Relaxed structures from a DFT study of interstitial H in amorphous In-Ga-Zn oxide (In:Ga:Zn = 1:2:1)

They can include metastable forms and reference structures, such as a clean host or a free molecule. Learned potentials proposed many of the starting structures, and made any amorphous part.

A periodic cell (Ga36HIn18O99Zn18, charge +1), relaxed in r2SCAN:
172
Lattice="12.8074 0 0 0 12.8074 0 0 0 12.8074" pbc="T T T"
Zn 2.498 9.628 0.01
O 2.582 11.684 0.007
Ga 12.555 8.334 0.131
O 10.153 0.178 0.21
O 4.131 8.493 0.25
O 8.59 2.658 0.322
Ga 1.61 5.517 0.34
Zn 5.911 9.527 0.441
O 11.472 9.842 0.488
Ga 8.376 12.294 0.569
O 6.989 6.559 0.723
O 8.549 10.432 0.749
O 5.567 11.451 0.662
O 2.592 1.844 0.796
In 4.748 6.383 0.838
O 0.338 12.533 0.814
Ga 11.26 5.467 0.871
O 5.604 1.71 1.208
O 11.366 7.298 1.227
O 1.113 9.138 1.387
O 0.156 5.04 1.496
Zn 11.658 0.874 1.559
In 4.099 3.095 1.645
O 2.732 6.288 1.645
Ga 1.965 0.352 1.654
O 9.746 4.97 1.826
Ga 9.211 3.183 1.965
Zn 8.24 6.213 2.042
In 12.504 10.693 2.05
O 5.279 4.757 2.088
O 7.849 0.076 2.196
O 6.551 8.967 2.19
Ga 8.251 9.548 2.369
In 5.672 12.637 2.445
O 10.785 2.365 2.481
O 3.432 12.568 2.625
In 2.402 8.003 2.721
Ga 10.932 7.778 2.941
O 9.072 7.886 2.913
O 11.222 12.261 2.904
O 0.745 1.145 2.978
O 7.996 2.961 3.282
Zn 0.44 5.547 3.359
O 3.34 9.711 3.377
Zn 9.345 12.516 3.386
O 3.218 2.829 3.534
O 11.563 9.383 3.511
O 4.558 7.131 3.617
Ga 5.576 5.508 3.71
O 0.949 11.389 3.668
O 8.979 10.56 3.77
O 7.42 5.774 3.876
In 5.286 9.099 3.887
Ga 2.769 11.385 3.894
Ga 1.466 2.524 3.974
O 6.16 11.052 4.011
Ga 11.368 2.936 4.147
O 11.678 6.566 4.115
O 5.755 1.056 4.229
O 0.187 3.811 4.156
Ga 12.526 12.705 4.202
O 1.647 6.796 4.407
Ga 7.436 1.695 4.527
Zn 8.281 4.248 4.75
Zn 8.191 7.3 4.798
O 8.847 0.608 5.037
O 10.207 4.118 5.021
Ga 10.71 10.043 5.011
O 11.801 1.392 5.078
Zn 3.395 6.257 5.115
In 4.025 1.747 5.214
O 4.693 4.822 5.157
O 6.956 8.671 5.23
Ga 7.729 10.431 5.181
O 3.58 12.301 5.334
O 1.879 1.842 5.638
Ga 10.849 5.737 5.571
O 11.649 11.552 5.624
Zn 5.254 11.5 5.727
O 7.162 3.057 5.854
O 1.494 9.394 5.981
O 9.575 6.955 6.08
In 0.444 7.546 6.104
O 4.57 9.552 6.111
O 9.262 9.832 6.168
O 11.664 8.951 6.383
In 10.468 0.591 6.53
O 6.955 11.404 6.536
O 12.261 5.753 6.724
O 3.849 7.136 6.842
Ga 0.119 10.505 6.782
O 1.212 12.021 6.77
Ga 0.936 1.024 6.984
In 5.641 4.333 6.994
O 6.784 6.145 6.964
Ga 2.98 8.854 6.985
O 4.485 2.534 7.07
In 5.961 8.09 7.081
Zn 3.041 11.768 7.149
Ga 9.783 8.434 7.268
O 9.625 2.273 7.621
Zn 7.68 2.381 7.587
O 12.124 1.026 7.804
O 1.844 4.773 7.915
O 1.591 7.567 8.008
Ga 7.777 11.986 8.007
O 9.578 12.17 8.003
Zn 2.999 3.249 8.152
O 7.998 8.084 8.247
Ga 0.082 4.967 8.268
Ga 3.022 6.21 8.312
O 3.035 10.147 8.331
O 4.606 12.243 8.263
O 1.914 1.608 8.448
Ga 7.954 6.062 8.42
O 7.264 4.055 8.537
O 4.426 4.945 8.634
Zn 10.13 3.755 8.715
O 9.768 5.66 8.662
O 0.085 10.217 8.682
O 7.391 0.858 8.796
O 5.279 8.776 8.92
O 10.389 8.692 8.983
Ga 4.971 10.606 9.122
Zn 9.425 1.016 9.156
O 12.071 3.55 9.3
O 6.973 11.042 9.439
In 3.533 0.783 9.516
Zn 12.663 1.523 9.545
Ga 1.716 10.502 9.583
O 12.468 6.027 9.724
Ga 11.533 9.892 9.95
In 8.087 9.31 10.022
O 3.073 6.685 10.137
O 3.459 2.843 10.211
O 2.079 12.176 10.183
O 7.663 5.868 10.349
In 10.519 6.901 10.275
In 1.099 7.462 10.278
Zn 6.586 0.064 10.401
O 9.153 3.062 10.411
Ga 7.584 3.998 10.374
O 10.65 0.876 10.569
In 4.472 4.629 10.759
O 9.874 10.611 10.795
In 4.436 8.235 10.86
O 1.972 9.274 10.92
O 4.474 10.45 10.895
Ga 12.14 4.397 11.018
O 11.989 8.417 11.039
O 4.839 0.444 11.114
O 12.399 11.372 11.076
O 0.632 1.362 11.319
O 6.265 3.351 11.457
O 9.045 7.91 11.464
O 6.585 8.738 11.489
Ga 10.785 12.092 11.505
O 5.295 6.351 11.581
O 1.019 4.424 11.678
In 2.159 2.728 11.82
Ga 7.24 6.988 11.786
Ga 1.042 12.362 11.774
Ga 9.845 2.064 11.85
O 10.9 5.459 11.861
O 7.617 0.487 11.987
H 12.217 2.197 12.049
O 11.509 2.877 12.242
Ga 4.335 11.821 12.155
O 0.981 7.068 12.361
Zn 9.814 9.369 12.5
Ga 6.804 2.063 12.714
O 3.407 4.403 12.734

A periodic cell (Ga36HIn18O99Zn18, charge +1), relaxed in HSE06:
172
Lattice="12.8074 0 0 0 12.8074 0 0 0 12.8074" pbc="T T T"
Ga 12.548 8.35 0.127
O 10.158 0.135 0.228
O 4.127 8.464 0.223
O 8.609 2.63 0.318
Ga 1.569 5.552 0.353
Zn 5.882 9.508 0.455
O 11.485 9.857 0.487
Ga 8.386 12.278 0.574
O 6.968 6.538 0.708
O 5.54 11.434 0.672
O 2.598 1.852 0.816
In 4.728 6.334 0.792
O 8.548 10.415 0.752
O 0.347 12.534 0.823
Ga 11.236 5.495 0.862
O 5.618 1.711 1.211
O 11.336 7.322 1.214
O 1.115 9.126 1.399
O 0.126 5.082 1.502
Zn 11.638 0.85 1.556
O 2.727 6.296 1.62
Ga 1.967 0.354 1.659
In 4.118 3.084 1.657
O 9.722 4.97 1.792
Ga 9.223 3.18 1.959
Zn 8.212 6.213 2.045
O 5.251 4.771 2.107
In 12.51 10.687 2.055
O 7.84 0.05 2.195
O 6.543 8.957 2.2
Ga 8.237 9.55 2.372
In 5.673 12.628 2.442
O 10.798 2.374 2.473
O 3.433 12.549 2.614
In 2.408 7.995 2.724
Ga 10.916 7.786 2.932
O 9.059 7.886 2.912
O 11.224 12.251 2.91
O 0.762 1.133 2.994
O 8.009 2.952 3.273
Zn 0.423 5.548 3.378
O 3.339 9.697 3.385
Zn 9.335 12.503 3.398
O 3.237 2.809 3.54
O 11.539 9.389 3.502
O 4.539 7.141 3.643
Ga 5.561 5.525 3.72
O 0.951 11.383 3.663
O 8.959 10.554 3.773
O 7.407 5.775 3.883
In 5.282 9.095 3.889
Ga 2.772 11.376 3.886
Ga 1.485 2.512 3.979
O 6.151 11.034 4.007
Ga 11.382 2.934 4.14
O 0.205 3.797 4.141
O 11.655 6.567 4.098
O 5.761 1.049 4.225
Ga 12.529 12.699 4.195
O 1.638 6.811 4.408
Ga 7.436 1.698 4.524
Zn 8.286 4.239 4.738
Zn 8.191 7.308 4.792
O 8.86 0.632 5.033
O 10.222 4.126 5.003
Ga 10.721 10.041 5.019
O 11.805 1.388 5.069
Zn 3.392 6.277 5.14
In 4.037 1.738 5.216
O 4.698 4.848 5.177
O 6.94 8.666 5.242
Ga 7.725 10.415 5.186
O 3.584 12.291 5.328
O 1.895 1.838 5.641
Ga 10.851 5.744 5.564
O 11.655 11.55 5.623
Zn 5.258 11.481 5.722
O 7.165 3.057 5.849
O 1.499 9.401 6
O 9.569 6.945 6.083
In 0.45 7.56 6.112
O 4.563 9.549 6.133
O 9.266 9.807 6.153
O 11.674 8.95 6.37
In 10.479 0.612 6.524
O 6.969 11.416 6.523
O 12.265 5.765 6.714
Ga 0.119 10.511 6.782
O 1.212 12.025 6.785
O 3.845 7.14 6.874
Ga 0.944 1.025 6.976
In 5.636 4.342 7.007
O 6.761 6.156 7.008
Ga 2.971 8.85 7.01
O 4.484 2.554 7.051
In 5.951 8.092 7.089
Zn 3.04 11.743 7.137
Ga 9.779 8.425 7.269
O 9.638 2.282 7.625
Zn 7.695 2.389 7.586
O 12.134 1.055 7.795
O 1.853 4.785 7.926
O 1.575 7.563 7.997
Ga 7.781 11.986 8.001
O 9.58 12.179 7.967
Zn 3.007 3.253 8.162
Ga 0.097 5.004 8.264
Ga 3.026 6.214 8.337
O 8.006 8.088 8.259
O 4.585 12.237 8.274
O 1.918 1.612 8.445
Ga 7.955 6.075 8.434
O 3.021 10.14 8.352
O 7.257 4.051 8.536
Zn 10.154 3.76 8.725
O 4.415 4.926 8.669
O 9.764 5.667 8.678
O 0.067 10.236 8.677
O 7.406 0.851 8.79
O 5.295 8.79 8.918
O 10.411 8.679 8.966
Zn 9.445 1.001 9.134
Ga 4.954 10.606 9.13
O 12.1 3.582 9.3
O 6.98 11.036 9.43
In 3.519 0.768 9.529
Zn 12.754 1.566 9.515
Ga 1.689 10.524 9.582
O 12.487 6.046 9.73
Ga 11.524 9.894 9.945
In 8.069 9.304 10.024
O 3.065 6.77 10.121
O 3.456 2.811 10.233
O 2.061 12.191 10.18
O 7.653 5.862 10.349
In 10.525 6.912 10.27
In 1.094 7.498 10.276
Zn 6.597 0.059 10.396
O 9.174 3.097 10.41
Ga 7.599 3.998 10.362
O 10.603 0.872 10.593
In 4.526 4.556 10.775
O 9.871 10.607 10.784
In 4.472 8.218 10.853
O 1.876 9.321 10.938
O 4.457 10.425 10.898
Ga 12.171 4.423 11.018
O 11.963 8.424 11.04
O 4.838 0.409 11.098
O 12.388 11.393 11.069
O 0.651 1.378 11.322
O 6.297 3.321 11.445
O 9.038 7.912 11.445
O 6.583 8.721 11.486
Ga 10.773 12.09 11.505
O 5.289 6.318 11.556
O 1.039 4.432 11.712
Ga 9.863 2.099 11.831
O 10.918 5.472 11.849
Ga 7.242 6.978 11.783
Ga 1.032 12.367 11.779
In 2.172 2.738 11.851
O 7.601 0.459 12.005
H 12.232 2.207 12.015
O 11.53 2.886 12.216
Ga 4.328 11.805 12.153
O 0.961 7.085 12.35
Zn 9.823 9.374 12.49
Ga 6.822 2.04 12.719
O 3.467 4.375 12.73
Zn 2.492 9.617 12.805
O 2.576 11.685 12.801

A periodic cell (Ga36HIn18O99Zn18, charge -1), relaxed in r2SCAN:
172
Lattice="12.8074 0 0 0 12.8074 0 0 0 12.8074" pbc="T T T"
O 11.373 2.541 0.048
O 2.695 11.665 0.116
O 11.549 10.16 0.201
Ga 1.273 5.681 0.324
O 4.022 8.366 0.269
O 10.164 12.725 0.309
O 8.587 2.465 0.45
Zn 5.833 9.374 0.496
In 4.704 6.072 0.596
Ga 8.388 12.101 0.578
O 6.894 6.495 0.691
O 8.566 10.242 0.714
O 5.621 11.341 0.717
O 2.635 1.841 0.813
Ga 11.036 5.673 0.776
O 11.136 7.596 0.887
O 0.46 12.681 0.881
O 5.652 1.538 1.209
O 1.082 9.182 1.222
O 2.673 6.135 1.438
O 12.7 5.377 1.518
Zn 11.812 1.196 1.552
In 4.22 2.961 1.637
O 9.605 5.053 1.749
Ga 2.013 0.457 1.858
Ga 9.236 3.221 1.984
In 12.547 10.866 1.967
O 5.264 4.694 2.091
Zn 8.095 6.3 2.109
O 7.875 12.727 2.203
O 6.457 8.982 2.292
In 2.609 8.018 2.38
Ga 8.168 9.533 2.385
In 5.723 12.53 2.532
O 10.716 2.412 2.737
Ga 10.853 7.917 2.719
O 9.029 7.927 2.766
O 3.491 12.602 2.761
O 11.374 12.474 2.935
O 0.832 1.274 3.163
O 7.994 3.022 3.314
Zn 0.419 5.717 3.344
O 11.456 9.536 3.287
Zn 9.479 12.653 3.303
O 3.325 9.705 3.361
O 3.273 2.826 3.525
O 4.501 7.145 3.539
O 1.005 11.451 3.562
Ga 5.507 5.519 3.669
O 8.882 10.621 3.75
O 7.348 5.79 3.902
O 11.582 6.698 3.857
In 5.217 9.107 4.028
Ga 2.788 11.358 3.989
Ga 1.522 2.743 4.059
O 0.167 3.964 4.095
O 5.801 1.107 4.2
O 1.696 6.965 4.213
O 6.046 11.056 4.171
Ga 11.385 3.018 4.323
Ga 12.685 12.775 4.379
Ga 7.476 1.718 4.548
Zn 8.297 4.275 4.782
Ga 10.526 10.168 4.771
O 8.913 0.648 4.99
O 4.641 4.867 5.135
Zn 3.372 6.361 5.087
In 4.037 1.704 5.17
O 10.227 4.244 5.156
Ga 7.616 10.474 5.206
O 11.902 1.537 5.333
Zn 7.856 7.041 5.287
Ga 10.931 5.916 5.397
O 6.854 8.669 5.402
O 11.406 11.612 5.513
O 3.527 12.364 5.452
O 1.876 2.299 5.804
O 7.221 3.048 5.914
In 0.608 7.832 5.885
O 9.618 7.016 6.02
O 1.501 9.719 5.951
O 9.212 9.849 6.102
O 11.693 9.073 6.155
O 4.478 9.635 6.21
Zn 5.128 11.525 6.184
O 0.82 12.443 6.173
O 12.429 6.095 6.414
In 10.411 0.488 6.585
Ga 0.013 10.764 6.626
O 6.996 11.533 6.567
O 6.954 6.038 6.823
O 3.924 7.171 6.777
In 5.662 4.318 6.913
Ga 0.466 1.651 6.961
O 4.544 2.523 7.018
Ga 10.082 8.507 6.981
Ga 2.925 9.091 7.147
Zn 2.518 12.361 7.157
In 5.844 8.062 7.255
O 12.401 3.436 7.529
O 9.595 2.16 7.635
Zn 7.657 2.31 7.676
O 2.096 4.883 7.726
Zn 2.831 3.102 7.767
Ga 0.278 5.089 7.851
O 1.687 7.763 7.852
O 12.056 0.78 8.045
Zn 10.536 3.746 7.998
O 2.069 1.268 8.127
Ga 7.832 11.905 8.108
O 9.63 12.087 8.107
Ga 3.219 6.26 8.284
O 2.588 10.614 8.262
O 4.661 12.247 8.264
O 9.77 5.459 8.53
Ga 7.911 5.877 8.506
O 12.612 10.423 8.53
O 4.74 5.179 8.609
O 7.248 3.98 8.66
O 7.427 7.753 8.667
O 10.107 8.551 8.784
O 4.642 8.897 8.807
O 7.431 0.788 8.864
Ga 4.327 10.7 9.198
Zn 9.529 0.998 9.301
O 12.533 6.032 9.336
In 3.655 0.858 9.505
O 7.114 10.925 9.512
Ga 11.259 9.75 9.629
Ga 1.295 10.793 9.71
Zn 12.493 1.032 9.843
O 3.454 2.891 9.971
In 1.059 7.496 10.05
H 11.982 3.168 10.075
O 3.024 6.761 10.069
In 8.089 9.196 10.068
In 10.593 6.589 10.169
O 2.363 12.201 10.311
Ga 7.9 3.753 10.429
Zn 6.642 12.671 10.42
O 7.967 5.608 10.517
O 9.305 2.651 10.554
In 4.856 4.374 10.561
O 10.755 0.545 10.743
In 4.495 8.149 10.829
O 11.907 8.397 10.778
O 1.764 9.365 10.791
O 9.982 10.481 10.778
O 4.44 10.38 11.009
O 12.766 11.574 11.003
O 4.93 0.425 11.151
O 0.915 1.442 11.259
O 6.45 3.144 11.396
O 5.386 6.249 11.38
O 9.104 7.76 11.39
Ga 12.052 3.684 11.55
O 6.568 8.616 11.531
Ga 11.044 11.736 11.743
In 2.367 2.823 11.796
O 11.014 5.255 11.806
Ga 7.291 6.845 11.751
Ga 1.312 12.55 11.916
O 7.667 0.316 12.011
O 0.962 4.302 11.969
Ga 9.905 1.675 12.079
O 0.876 7.157 12.169
Ga 4.417 11.828 12.225
O 3.895 4.145 12.546
Zn 9.85 9.14 12.537
Zn 2.504 9.683 12.595
Ga 6.867 1.885 12.726
Ga 12.579 8.54 12.68

A periodic cell (Ga36HIn18O99Zn18, charge -1), relaxed in HSE06:
172
Lattice="12.8074 0 0 0 12.8074 0 0 0 12.8074" pbc="T T T"
O 11.38 2.535 0.031
O 2.699 11.665 0.106
O 4.04 8.356 0.238
O 11.588 10.172 0.188
Ga 1.266 5.705 0.331
O 10.176 12.73 0.298
O 8.6 2.461 0.446
Zn 5.821 9.368 0.5
In 4.689 6.079 0.595
Ga 8.406 12.103 0.571
O 6.88 6.489 0.692
O 8.59 10.248 0.71
O 5.612 11.338 0.721
O 2.649 1.853 0.833
Ga 11.037 5.697 0.769
O 11.142 7.616 0.874
O 0.479 12.683 0.893
O 5.662 1.549 1.212
O 1.095 9.172 1.229
O 2.667 6.178 1.432
Zn 11.799 1.176 1.539
O 12.695 5.412 1.521
In 4.235 2.963 1.648
O 9.606 5.056 1.723
Ga 2.021 0.47 1.869
Ga 9.254 3.226 1.972
In 12.56 10.867 1.968
O 5.228 4.717 2.104
Zn 8.094 6.305 2.107
O 7.879 12.712 2.194
O 6.467 8.992 2.294
In 2.581 8.022 2.42
Ga 8.177 9.541 2.374
In 5.734 12.525 2.525
O 10.735 2.422 2.721
O 9.039 7.936 2.734
Ga 10.858 7.931 2.704
O 3.499 12.589 2.748
O 11.382 12.468 2.936
O 0.858 1.261 3.189
O 8.013 3.014 3.299
O 11.448 9.548 3.277
Zn 9.477 12.641 3.312
Zn 0.408 5.718 3.357
O 3.329 9.701 3.369
O 3.291 2.802 3.538
O 4.499 7.16 3.56
O 1.01 11.444 3.564
Ga 5.504 5.536 3.676
O 11.575 6.714 3.85
O 8.876 10.618 3.75
O 7.345 5.795 3.906
In 5.223 9.111 4.018
Ga 2.795 11.361 3.979
Ga 1.54 2.731 4.076
O 0.189 3.95 4.077
O 5.819 1.097 4.186
O 1.692 6.975 4.229
O 6.045 11.047 4.171
Ga 11.401 3.017 4.308
Ga 12.693 12.77 4.382
Ga 7.485 1.721 4.537
Zn 8.303 4.267 4.763
Ga 10.527 10.174 4.767
O 8.92 0.657 4.99
O 10.24 4.255 5.105
O 4.651 4.888 5.145
Zn 3.382 6.381 5.108
In 4.066 1.685 5.159
Ga 7.607 10.462 5.204
O 11.905 1.54 5.328
Zn 7.834 7.031 5.318
Ga 10.928 5.92 5.382
O 6.833 8.664 5.415
O 3.533 12.367 5.444
O 11.407 11.61 5.514
O 1.875 2.304 5.822
O 7.224 3.047 5.9
In 0.596 7.834 5.897
O 9.613 7.001 6.026
O 1.481 9.712 5.958
O 9.209 9.831 6.077
O 11.685 9.068 6.15
O 4.453 9.619 6.215
Zn 5.115 11.498 6.208
O 0.814 12.439 6.178
O 12.428 6.091 6.397
In 10.422 0.503 6.579
Ga 0.008 10.764 6.627
O 6.989 11.501 6.577
O 6.943 6.033 6.845
O 3.93 7.162 6.814
In 5.665 4.32 6.913
Ga 0.463 1.66 6.97
O 4.551 2.532 6.982
Ga 10.078 8.503 6.967
Ga 2.902 9.088 7.153
Zn 2.517 12.37 7.155
In 5.826 8.08 7.266
O 12.403 3.449 7.544
O 9.605 2.166 7.632
Zn 7.67 2.313 7.665
Zn 2.832 3.096 7.723
O 2.097 4.883 7.736
Ga 0.283 5.101 7.843
O 1.669 7.765 7.839
O 12.059 0.794 8.047
O 2.075 1.276 8.132
Zn 10.548 3.736 8.069
Ga 7.845 11.893 8.1
O 9.635 12.097 8.072
Ga 3.235 6.237 8.302
O 2.55 10.597 8.271
O 4.611 12.235 8.271
Ga 7.902 5.877 8.521
O 12.586 10.429 8.531
O 4.729 5.129 8.629
O 9.761 5.462 8.574
O 7.254 3.973 8.652
O 7.401 7.749 8.666
O 7.436 0.775 8.846
O 10.081 8.562 8.765
O 4.646 8.918 8.819
Ga 4.255 10.704 9.22
Zn 9.524 0.99 9.285
O 12.538 6.049 9.322
In 3.634 0.856 9.524
O 7.17 10.923 9.522
Ga 11.239 9.736 9.616
Ga 1.259 10.798 9.717
Zn 12.498 0.999 9.861
O 3.467 2.869 10.019
In 1.058 7.505 10.038
H 11.998 3.191 10.078
O 3.024 6.806 10.052
In 8.078 9.171 10.059
In 10.608 6.594 10.175
O 2.364 12.182 10.303
Ga 7.891 3.749 10.422
Zn 6.658 12.664 10.413
O 9.303 2.663 10.546
O 7.919 5.599 10.519
In 4.861 4.351 10.585
O 10.736 0.549 10.735
In 4.522 8.14 10.823
O 11.886 8.386 10.762
O 1.675 9.38 10.822
O 9.998 10.479 10.783
O 4.407 10.359 11.02
O 12.761 11.637 10.986
O 4.933 0.388 11.129
O 0.951 1.441 11.258
O 6.456 3.131 11.397
O 5.364 6.235 11.387
O 9.099 7.753 11.371
O 6.57 8.601 11.524
Ga 12.064 3.697 11.561
Ga 11.045 11.741 11.733
In 2.369 2.832 11.823
O 11.026 5.265 11.806
Ga 7.277 6.835 11.756
Ga 1.327 12.553 11.923
O 7.665 0.313 12.019
O 0.968 4.303 12.003
Ga 9.911 1.687 12.062
O 0.863 7.154 12.148
Ga 4.418 11.817 12.224
Zn 9.867 9.143 12.516
O 3.899 4.146 12.565
Zn 2.525 9.673 12.59
Ga 6.881 1.882 12.732
Ga 12.6 8.557 12.661

A periodic cell (Ga36In18O99Zn18), relaxed in r2SCAN:
171
Lattice="12.8074 0 0 0 12.8074 0 0 0 12.8074" pbc="T T T"
O 4.195 8.222 0.008
Ga 7.041 1.88 0.163
O 11.524 2.377 0.173
O 10.006 12.604 0.211
In 4.761 6.094 0.407
Zn 5.98 9.264 0.4
O 11.419 10.101 0.352
O 8.741 2.49 0.512
Ga 1.332 5.832 0.495
Ga 8.206 11.988 0.486
O 2.664 1.78 0.56
O 6.902 6.661 0.65
O 8.429 10.142 0.695
O 5.742 11.303 0.727
Ga 11.072 5.647 0.823
O 11.051 7.566 0.889
O 0.577 12.612 0.89
O 5.652 1.601 1.259
O 1.039 9.146 1.277
In 4.174 3.019 1.48
O 2.791 6.255 1.497
O 12.72 5.59 1.652
Zn 11.874 1.318 1.774
O 9.599 5.097 1.752
Ga 2.018 0.653 1.852
O 5.252 4.74 1.945
In 12.539 10.841 2.025
Ga 9.206 3.297 2.098
Zn 8.066 6.313 2.063
O 7.826 12.77 2.103
O 6.393 8.971 2.299
Ga 8.101 9.518 2.416
In 5.696 12.557 2.521
In 2.519 8.021 2.567
Ga 10.801 7.905 2.733
O 3.435 12.616 2.666
O 10.694 2.542 2.85
O 8.973 7.934 2.882
O 11.338 12.515 2.892
O 0.71 1.361 3.055
Zn 9.416 12.674 3.186
O 3.126 2.734 3.314
O 11.415 9.524 3.311
O 7.977 3.152 3.441
O 3.276 9.755 3.371
Ga 5.448 5.569 3.532
Zn 0.348 5.788 3.505
O 4.445 7.197 3.607
O 0.936 11.501 3.621
O 8.826 10.666 3.716
O 7.264 5.863 3.803
O 11.478 6.705 3.921
Ga 2.739 11.417 3.938
Ga 1.428 2.796 4.02
In 5.175 9.155 4.023
O 5.751 1.147 4.153
O 0.101 4.024 4.183
O 5.994 11.095 4.166
O 1.671 6.996 4.338
Ga 12.588 12.798 4.405
Ga 11.3 3.128 4.454
Ga 7.415 1.761 4.57
Ga 10.459 10.202 4.741
O 8.853 0.647 4.886
O 4.552 4.727 4.892
Zn 8.134 4.406 5.013
Zn 7.903 7.188 5.044
In 3.965 1.772 5.057
Zn 3.38 6.324 5.111
Ga 7.574 10.607 5.208
O 11.811 1.574 5.34
O 10.177 4.316 5.39
O 6.835 8.742 5.405
O 3.479 12.402 5.396
Ga 10.889 6.021 5.519
O 11.307 11.653 5.49
O 1.807 2.226 5.703
O 7.139 2.957 5.998
O 9.545 7.127 6.044
In 0.655 7.918 6.018
O 1.441 9.84 6.049
O 9.164 9.951 6.093
O 11.668 9.133 6.187
O 4.396 9.649 6.214
Zn 5.081 11.596 6.197
O 0.659 12.525 6.178
In 10.252 0.496 6.497
O 7.25 5.648 6.506
O 12.416 6.195 6.51
O 6.978 11.739 6.514
In 5.532 4.332 6.708
O 4.266 6.809 6.748
Ga 12.721 10.82 6.679
Ga 0.361 1.697 6.926
O 4.45 2.534 6.902
Ga 10.041 8.618 6.975
Zn 2.391 12.459 7.011
In 5.82 8.124 7.182
Ga 2.896 9.41 7.328
O 12.397 3.463 7.441
O 9.543 2.174 7.612
Zn 10.503 3.777 7.664
O 2.111 4.884 7.721
Zn 7.625 2.388 7.785
O 1.933 7.813 7.799
Zn 2.885 3.1 7.903
Ga 0.298 5.078 7.871
O 11.94 0.842 8.083
O 1.974 1.296 8.109
Ga 7.729 12.067 8.149
Ga 8.002 5.733 8.218
O 9.533 12.215 8.151
Ga 3.325 6.204 8.256
O 2.411 10.946 8.283
O 4.736 12.175 8.257
O 4.755 4.97 8.542
O 9.832 5.434 8.465
O 7.352 7.478 8.559
O 12.514 10.438 8.585
O 4.635 8.963 8.713
O 7.153 0.871 8.827
O 10.025 8.596 8.77
O 7.349 4.051 8.908
O 7.072 10.617 9.121
Zn 10.133 0.997 9.236
Ga 5.185 10.697 9.236
In 3.516 0.616 9.445
O 12.591 5.983 9.396
Ga 11.255 9.645 9.709
Ga 1.245 10.771 9.716
Zn 0.08 0.966 9.767
O 3.624 2.718 9.87
In 8.167 9.03 9.899
O 3.12 6.693 10.037
In 1.138 7.447 10.073
In 10.575 6.343 10.286
In 5.135 4.202 10.432
O 1.728 12.639 10.405
Zn 6.423 0.856 10.525
O 9.54 2.425 10.587
O 0.549 2.622 10.612
Ga 8.199 3.65 10.562
O 1.985 9.309 10.597
In 4.635 8.082 10.682
O 11.207 0.431 10.845
O 11.931 8.29 10.811
O 9.97 10.431 10.803
O 4.705 10.357 10.945
O 8.531 5.37 11.01
O 4.674 0.384 11.171
O 5.647 6.115 11.187
O 6.644 2.865 11.333
O 9.185 7.726 11.317
O 0.024 11.009 11.276
O 6.689 8.532 11.374
In 2.442 2.895 11.589
Ga 7.446 6.735 11.706
Ga 11.075 11.611 11.797
Ga 12.385 3.558 11.854
O 11.298 5.086 11.89
O 7.534 0.329 12.026
Ga 10.087 1.52 12.14
Ga 1.333 12.043 12.129
O 1.004 7.268 12.226
Ga 4.537 11.688 12.217
O 4.053 4.131 12.364
O 1.177 4.25 12.492
Zn 9.758 9.112 12.531
Zn 2.52 9.287 12.527
Ga 12.502 8.536 12.717
O 2.825 11.242 12.796
